Relaxed surfaces of MnCo3Al2 (P4/mmm)

Miller indices refer to the conventional cell with roughly a = 2.9 Å, c = 8.5 Å. A slab's termination, or an adsorbate's site, needn't be the most stable one. Unless it was free, the lattice is the bulk crystal's, which may come from another functional.

A (110) slab (20 Al, 30 Co and 10 Mn atoms, net moment 5.1 μB), relaxed in r2SCAN:
60
Lattice="4.0379 0 0 0 16.9328 0 0 0 22.3558" pbc="T T F"
Co 2.019 1.457 7.098
Al 0 2.824 7.107
Co 2.019 4.24 7.15
Co 2.019 6.99 7.114
Co 2.019 9.943 7.114
Co 2.019 12.693 7.15
Al 0 14.109 7.107
Co 2.019 15.476 7.098
Mn 0 0 7.165
Al 0 5.623 7.161
Mn 0 8.466 7.161
Al 0 11.31 7.161
Mn 2.019 0 9.111
Al 2.019 2.808 9.149
Mn 2.019 8.466 9.111
Al 2.019 14.124 9.149
Co 0 1.422 9.155
Co 0 4.225 9.198
Al 2.019 5.65 9.155
Co 0 7.047 9.156
Co 0 9.886 9.156
Al 2.019 11.283 9.155
Co 0 12.708 9.198
Co 0 15.511 9.155
Mn 0 0 11.178
Co 2.019 1.41 11.178
Al 0 2.792 11.178
Co 2.019 4.23 11.178
Al 0 5.665 11.178
Co 2.019 7.055 11.178
Mn 0 8.466 11.178
Co 2.019 9.878 11.178
Al 0 11.268 11.178
Co 2.019 12.703 11.178
Al 0 14.141 11.178
Co 2.019 15.523 11.178
Mn 2.019 0 13.244
Co 0 1.422 13.201
Al 2.019 2.808 13.207
Co 0 4.225 13.158
Al 2.019 5.65 13.201
Co 0 7.047 13.2
Mn 2.019 8.466 13.245
Co 0 9.886 13.2
Al 2.019 11.283 13.201
Co 0 12.708 13.158
Al 2.019 14.124 13.207
Co 0 15.511 13.201
Mn 0 0 15.191
Al 0 2.824 15.249
Co 2.019 4.24 15.206
Al 0 5.623 15.194
Co 2.019 6.99 15.241
Mn 0 8.466 15.195
Co 2.019 9.943 15.241
Al 0 11.31 15.194
Co 2.019 12.693 15.206
Al 0 14.109 15.249
Co 2.019 1.457 15.258
Co 2.019 15.476 15.258

A (110) slab with H added as an adsorbate (40 Al, 60 Co, 1 H and 20 Mn atoms, net moment 10.1 μB), relaxed in r2SCAN with the first 72 atoms held:
121
Lattice="8.0758 0 0 0 16.9328 0 0 0 22.3558" pbc="T T F"
Co 2.019 1.457 5.848
Co 6.057 1.457 5.848
Co 2.019 15.476 5.848
Co 6.057 15.476 5.848
Mn 0 0 5.915
Mn 4.038 0 5.915
Al 0 2.824 5.857
Al 4.038 2.824 5.857
Co 2.019 4.24 5.9
Co 6.057 4.24 5.9
Al 0 5.623 5.911
Al 4.038 5.623 5.911
Co 2.019 6.99 5.864
Co 6.057 6.99 5.864
Mn 0 8.466 5.911
Mn 4.038 8.466 5.911
Co 2.019 9.943 5.864
Co 6.057 9.943 5.864
Al 0 11.31 5.911
Al 4.038 11.31 5.911
Co 2.019 12.693 5.9
Co 6.057 12.693 5.9
Al 0 14.109 5.857
Al 4.038 14.109 5.857
Mn 2.019 0 7.861
Mn 6.057 0 7.861
Co 0 1.422 7.905
Co 4.038 1.422 7.905
Al 2.019 2.808 7.899
Al 6.057 2.808 7.899
Co 0 4.225 7.948
Co 4.038 4.225 7.948
Al 2.019 5.65 7.905
Al 6.057 5.65 7.905
Co 0 7.047 7.906
Co 4.038 7.047 7.906
Mn 2.019 8.466 7.861
Mn 6.057 8.466 7.861
Co 0 9.886 7.906
Co 4.038 9.886 7.906
Al 2.019 11.283 7.905
Al 6.057 11.283 7.905
Co 0 12.708 7.948
Co 4.038 12.708 7.948
Al 2.019 14.124 7.899
Al 6.057 14.124 7.899
Co 0 15.511 7.905
Co 4.038 15.511 7.905
Mn 0 0 9.928
Mn 4.038 0 9.928
Co 2.019 1.41 9.928
Co 6.057 1.41 9.928
Al 0 2.792 9.928
Al 4.038 2.792 9.928
Co 2.019 4.23 9.928
Co 6.057 4.23 9.928
Al 0 5.665 9.928
Al 4.038 5.665 9.928
Co 2.019 7.055 9.928
Co 6.057 7.055 9.928
Mn 0 8.466 9.928
Mn 4.038 8.466 9.928
Co 2.019 9.878 9.928
Co 6.057 9.878 9.928
Al 0 11.268 9.928
Al 4.038 11.268 9.928
Co 2.019 12.703 9.928
Co 6.057 12.703 9.928
Al 0 14.141 9.928
Al 4.038 14.141 9.928
Co 2.019 15.523 9.928
Co 6.057 15.523 9.928
Co 4.04 4.225 11.907
Co 8.075 4.225 11.908
Al 2.019 5.648 11.941
Al 2.019 11.285 11.941
Co 4.04 12.708 11.907
Co 8.075 12.708 11.908
Mn 2.019 0 11.996
Mn 6.057 0 11.997
Co 0 1.423 11.952
Co 4.037 1.423 11.952
Al 2.019 2.811 11.958
Al 6.056 2.809 11.955
Al 6.057 5.652 11.953
Co 0.004 7.051 11.954
Co 4.035 7.052 11.955
Mn 2.019 8.466 11.963
Mn 6.058 8.466 11.999
Co 0.004 9.882 11.954
Co 4.035 9.881 11.955
Al 6.057 11.281 11.953
Al 2.019 14.122 11.958
Al 6.056 14.124 11.955
Co 0 15.51 11.952
Co 4.037 15.51 11.952
Mn 4.039 0 13.943
Mn 8.072 0 13.943
Co 2.022 4.27 13.943
Al 4.049 5.627 13.947
Al 8.06 5.624 13.95
Al 4.049 11.306 13.947
Al 8.06 11.309 13.95
Co 2.022 12.662 13.943
Co 2.018 1.456 14.006
Co 6.056 1.462 14.008
Al 0.009 2.829 13.995
Al 4.027 2.828 13.998
Co 6.051 4.231 13.964
Co 2.012 6.954 14.007
Co 6.059 7.003 13.993
Mn 0.008 8.466 13.969
Mn 4.031 8.466 13.971
Co 6.059 9.93 13.993
Co 2.012 9.978 14.007
Co 6.051 12.702 13.964
Al 0.009 14.104 13.995
Al 4.027 14.105 13.998
Co 2.018 15.476 14.006
Co 6.056 15.471 14.008
H 1.928 8.465 14.78

A (110) slab with H added as an adsorbate (40 Al, 60 Co, 1 H and 20 Mn atoms, net moment 9.6 μB), relaxed in r2SCAN with the first 72 atoms held:
121
Lattice="8.0758 0 0 0 16.9328 0 0 0 22.3558" pbc="T T F"
Co 2.019 1.457 5.848
Co 6.057 1.457 5.848
Co 2.019 15.476 5.848
Co 6.057 15.476 5.848
Mn 0 0 5.915
Mn 4.038 0 5.915
Al 0 2.824 5.857
Al 4.038 2.824 5.857
Co 2.019 4.24 5.9
Co 6.057 4.24 5.9
Al 0 5.623 5.911
Al 4.038 5.623 5.911
Co 2.019 6.99 5.864
Co 6.057 6.99 5.864
Mn 0 8.466 5.911
Mn 4.038 8.466 5.911
Co 2.019 9.943 5.864
Co 6.057 9.943 5.864
Al 0 11.31 5.911
Al 4.038 11.31 5.911
Co 2.019 12.693 5.9
Co 6.057 12.693 5.9
Al 0 14.109 5.857
Al 4.038 14.109 5.857
Mn 2.019 0 7.861
Mn 6.057 0 7.861
Co 0 1.422 7.905
Co 4.038 1.422 7.905
Al 2.019 2.808 7.899
Al 6.057 2.808 7.899
Co 0 4.225 7.948
Co 4.038 4.225 7.948
Al 2.019 5.65 7.905
Al 6.057 5.65 7.905
Co 0 7.047 7.906
Co 4.038 7.047 7.906
Mn 2.019 8.466 7.861
Mn 6.057 8.466 7.861
Co 0 9.886 7.906
Co 4.038 9.886 7.906
Al 2.019 11.283 7.905
Al 6.057 11.283 7.905
Co 0 12.708 7.948
Co 4.038 12.708 7.948
Al 2.019 14.124 7.899
Al 6.057 14.124 7.899
Co 0 15.511 7.905
Co 4.038 15.511 7.905
Mn 0 0 9.928
Mn 4.038 0 9.928
Co 2.019 1.41 9.928
Co 6.057 1.41 9.928
Al 0 2.792 9.928
Al 4.038 2.792 9.928
Co 2.019 4.23 9.928
Co 6.057 4.23 9.928
Al 0 5.665 9.928
Al 4.038 5.665 9.928
Co 2.019 7.055 9.928
Co 6.057 7.055 9.928
Mn 0 8.466 9.928
Mn 4.038 8.466 9.928
Co 2.019 9.878 9.928
Co 6.057 9.878 9.928
Al 0 11.268 9.928
Al 4.038 11.268 9.928
Co 2.019 12.703 9.928
Co 6.057 12.703 9.928
Al 0 14.141 9.928
Al 4.038 14.141 9.928
Co 2.019 15.523 9.928
Co 6.057 15.523 9.928
Co 4.039 1.424 11.949
Co 8.075 1.424 11.949
Al 2.019 2.808 11.947
Co 0.004 4.234 11.919
Co 4.035 4.235 11.918
Al 2.019 5.653 11.934
Co 0.002 7.041 11.949
Co 4.037 7.042 11.949
Co 0.003 9.885 11.947
Co 4.035 9.885 11.949
Al 2.019 11.285 11.948
Al 6.057 11.283 11.95
Co 0 12.707 11.908
Co 4.038 12.707 11.909
Mn 2.019 0.001 11.994
Mn 6.057 0 11.994
Al 6.057 2.809 11.955
Al 6.057 5.654 11.951
Mn 2.019 8.463 11.991
Mn 6.057 8.467 11.992
Al 2.019 14.123 11.957
Al 6.057 14.124 11.957
Co 0.001 15.51 11.952
Co 4.037 15.51 11.952
Mn 0.002 0.004 13.942
Mn 4.036 0.003 13.942
Al 4.062 5.636 13.95
Mn 4.039 8.464 13.946
Mn 8.075 8.467 13.944
Al 0.002 11.307 13.945
Al 4.037 11.308 13.947
Co 2.02 1.47 13.996
Co 6.057 1.457 14.004
Al 0.003 2.825 13.996
Al 4.036 2.825 13.999
Co 2.021 4.236 13.954
Co 6.055 4.224 13.96
Al 8.051 5.633 13.953
Co 2.012 6.993 13.996
Co 6.06 7.011 13.995
Co 2.021 9.931 13.979
Co 6.056 9.942 13.986
Co 2.018 12.691 13.957
Co 6.058 12.693 13.957
Al 0 14.108 13.999
Al 4.038 14.108 13.997
Co 2.019 15.479 14.007
Co 6.057 15.479 14.007
H 1.803 5.599 14.869

A (110) slab with O added as an adsorbate (40 Al, 60 Co, 20 Mn and 1 O atoms, net moment 10.2 μB), relaxed in r2SCAN with the first 72 atoms held:
121
Lattice="8.0758 0 0 0 16.9328 0 0 0 22.3558" pbc="T T F"
Co 2.019 1.457 5.848
Co 6.057 1.457 5.848
Co 2.019 15.476 5.848
Co 6.057 15.476 5.848
Mn 0 0 5.915
Mn 4.038 0 5.915
Al 0 2.824 5.857
Al 4.038 2.824 5.857
Co 2.019 4.24 5.9
Co 6.057 4.24 5.9
Al 0 5.623 5.911
Al 4.038 5.623 5.911
Co 2.019 6.99 5.864
Co 6.057 6.99 5.864
Mn 0 8.466 5.911
Mn 4.038 8.466 5.911
Co 2.019 9.943 5.864
Co 6.057 9.943 5.864
Al 0 11.31 5.911
Al 4.038 11.31 5.911
Co 2.019 12.693 5.9
Co 6.057 12.693 5.9
Al 0 14.109 5.857
Al 4.038 14.109 5.857
Mn 2.019 0 7.861
Mn 6.057 0 7.861
Co 0 1.422 7.905
Co 4.038 1.422 7.905
Al 2.019 2.808 7.899
Al 6.057 2.808 7.899
Co 0 4.225 7.948
Co 4.038 4.225 7.948
Al 2.019 5.65 7.905
Al 6.057 5.65 7.905
Co 0 7.047 7.906
Co 4.038 7.047 7.906
Mn 2.019 8.466 7.861
Mn 6.057 8.466 7.861
Co 0 9.886 7.906
Co 4.038 9.886 7.906
Al 2.019 11.283 7.905
Al 6.057 11.283 7.905
Co 0 12.708 7.948
Co 4.038 12.708 7.948
Al 2.019 14.124 7.899
Al 6.057 14.124 7.899
Co 0 15.511 7.905
Co 4.038 15.511 7.905
Mn 0 0 9.928
Mn 4.038 0 9.928
Co 2.019 1.41 9.928
Co 6.057 1.41 9.928
Al 0 2.792 9.928
Al 4.038 2.792 9.928
Co 2.019 4.23 9.928
Co 6.057 4.23 9.928
Al 0 5.665 9.928
Al 4.038 5.665 9.928
Co 2.019 7.055 9.928
Co 6.057 7.055 9.928
Mn 0 8.466 9.928
Mn 4.038 8.466 9.928
Co 2.019 9.878 9.928
Co 6.057 9.878 9.928
Al 0 11.268 9.928
Al 4.038 11.268 9.928
Co 2.019 12.703 9.928
Co 6.057 12.703 9.928
Al 0 14.141 9.928
Al 4.038 14.141 9.928
Co 2.019 15.523 9.928
Co 6.057 15.523 9.928
Co 4.037 4.225 11.908
Co 8.075 4.219 11.899
Al 6.057 5.645 11.941
Al 6.057 11.288 11.941
Co 4.037 12.707 11.908
Co 8.075 12.714 11.899
Mn 2.015 0 11.997
Mn 6.054 0 11.994
Co 4.034 1.422 11.952
Co 8.073 1.423 11.952
Al 2.017 2.808 11.954
Al 6.053 2.808 11.955
Al 2.017 5.65 11.958
Co 4.045 7.043 11.957
Co 0.004 7.053 11.969
Mn 2.024 8.466 11.952
Mn 6.057 8.466 11.992
Co 0.004 9.879 11.969
Co 4.045 9.89 11.957
Al 2.017 11.283 11.958
Al 2.017 14.125 11.954
Al 6.053 14.125 11.955
Co 4.034 15.511 11.952
Co 8.073 15.51 11.952
Mn 4.029 0 13.944
Mn 8.07 0 13.944
Co 2.003 4.23 13.948
Co 6.049 4.242 13.946
Al 8.07 5.592 13.931
Al 8.07 11.341 13.931
Co 2.003 12.703 13.948
Co 6.049 12.691 13.946
Co 2.011 1.461 14.007
Co 6.048 1.453 14.003
Al 4.033 2.828 13.998
Al 8.061 2.824 14.005
Al 4.007 5.621 13.958
Co 6.048 6.965 13.983
Mn 4.094 8.466 13.961
Mn 7.992 8.466 13.986
Co 6.048 9.968 13.983
Al 4.007 11.312 13.958
Al 4.033 14.105 13.998
Al 8.061 14.109 14.005
Co 2.011 15.472 14.007
Co 6.048 15.48 14.003
Co 1.984 7.009 14.067
Co 1.984 9.924 14.067
O 1.443 8.466 15.082

A (110) slab (40 Al, 60 Co and 20 Mn atoms, net moment 10.2 μB), relaxed in r2SCAN with the first 72 atoms held:
120
Lattice="8.0758 0 0 0 16.9328 0 0 0 22.3558" pbc="T T F"
Co 2.019 1.457 5.848
Co 6.057 1.457 5.848
Co 2.019 15.476 5.848
Co 6.057 15.476 5.848
Mn 0 0 5.915
Mn 4.038 0 5.915
Al 0 2.824 5.857
Al 4.038 2.824 5.857
Co 2.019 4.24 5.9
Co 6.057 4.24 5.9
Al 0 5.623 5.911
Al 4.038 5.623 5.911
Co 2.019 6.99 5.864
Co 6.057 6.99 5.864
Mn 0 8.466 5.911
Mn 4.038 8.466 5.911
Co 2.019 9.943 5.864
Co 6.057 9.943 5.864
Al 0 11.31 5.911
Al 4.038 11.31 5.911
Co 2.019 12.693 5.9
Co 6.057 12.693 5.9
Al 0 14.109 5.857
Al 4.038 14.109 5.857
Mn 2.019 0 7.861
Mn 6.057 0 7.861
Co 0 1.422 7.905
Co 4.038 1.422 7.905
Al 2.019 2.808 7.899
Al 6.057 2.808 7.899
Co 0 4.225 7.948
Co 4.038 4.225 7.948
Al 2.019 5.65 7.905
Al 6.057 5.65 7.905
Co 0 7.047 7.906
Co 4.038 7.047 7.906
Mn 2.019 8.466 7.861
Mn 6.057 8.466 7.861
Co 0 9.886 7.906
Co 4.038 9.886 7.906
Al 2.019 11.283 7.905
Al 6.057 11.283 7.905
Co 0 12.708 7.948
Co 4.038 12.708 7.948
Al 2.019 14.124 7.899
Al 6.057 14.124 7.899
Co 0 15.511 7.905
Co 4.038 15.511 7.905
Mn 0 0 9.928
Mn 4.038 0 9.928
Co 2.019 1.41 9.928
Co 6.057 1.41 9.928
Al 0 2.792 9.928
Al 4.038 2.792 9.928
Co 2.019 4.23 9.928
Co 6.057 4.23 9.928
Al 0 5.665 9.928
Al 4.038 5.665 9.928
Co 2.019 7.055 9.928
Co 6.057 7.055 9.928
Mn 0 8.466 9.928
Mn 4.038 8.466 9.928
Co 2.019 9.878 9.928
Co 6.057 9.878 9.928
Al 0 11.268 9.928
Al 4.038 11.268 9.928
Co 2.019 12.703 9.928
Co 6.057 12.703 9.928
Al 0 14.141 9.928
Al 4.038 14.141 9.928
Co 2.019 15.523 9.928
Co 6.057 15.523 9.928
Co 0 4.226 11.911
Co 4.038 4.225 11.906
Co 0 7.045 11.949
Co 4.038 7.05 11.949
Co 0 9.884 11.949
Co 4.038 9.888 11.949
Co 0 12.709 11.906
Co 4.038 12.708 11.91
Mn 2.019 0 11.995
Mn 6.057 0 11.995
Co 0 1.423 11.951
Co 4.038 1.423 11.952
Al 2.02 2.809 11.956
Al 6.055 2.809 11.956
Al 2.019 5.649 11.951
Al 6.057 5.649 11.951
Mn 2.019 8.467 11.994
Mn 6.057 8.467 11.994
Al 2.019 11.284 11.95
Al 6.057 11.284 11.95
Al 2.017 14.125 11.956
Al 6.058 14.125 11.956
Co 0 15.511 11.952
Co 4.038 15.51 11.951
Mn 0 0.001 13.942
Mn 4.038 0 13.942
Al 4.038 5.629 13.939
Mn 0 8.466 13.946
Mn 4.038 8.469 13.946
Al 0 11.306 13.939
Co 2.02 1.455 14.007
Co 6.056 1.455 14.007
Al 0 2.825 13.991
Al 4.038 2.825 14.005
Co 2.031 4.24 13.959
Co 6.044 4.24 13.959
Al 0 5.623 13.951
Co 2.007 6.995 13.992
Co 6.068 6.995 13.992
Co 2.028 9.941 13.99
Co 6.047 9.941 13.99
Al 4.038 11.311 13.95
Co 2.008 12.695 13.958
Co 6.067 12.695 13.958
Al 0 14.109 14.004
Al 4.038 14.109 13.991
Co 2.019 15.478 14.007
Co 6.057 15.478 14.007

A (001) slab (4 Al, 6 Co and 2 Mn atoms, net moment 0.7 μB), relaxed in r2SCAN with the first 5 atoms held:
12
Lattice="2.8552 0 0 0 2.8552 0 0 0 29.8352" pbc="T T F"
Co 1.428 1.428 12.796
Al 0 0 14.229
Co 1.428 1.428 15.606
Mn 0 0 17.029
Co 1.428 1.428 18.452
Co 1.428 1.428 7.082
Mn 0 0 8.516
Co 1.428 1.428 9.964
Al 0 0 11.352
Al 0 0 19.839
Co 1.428 1.428 21.363
Al 0 0 22.602
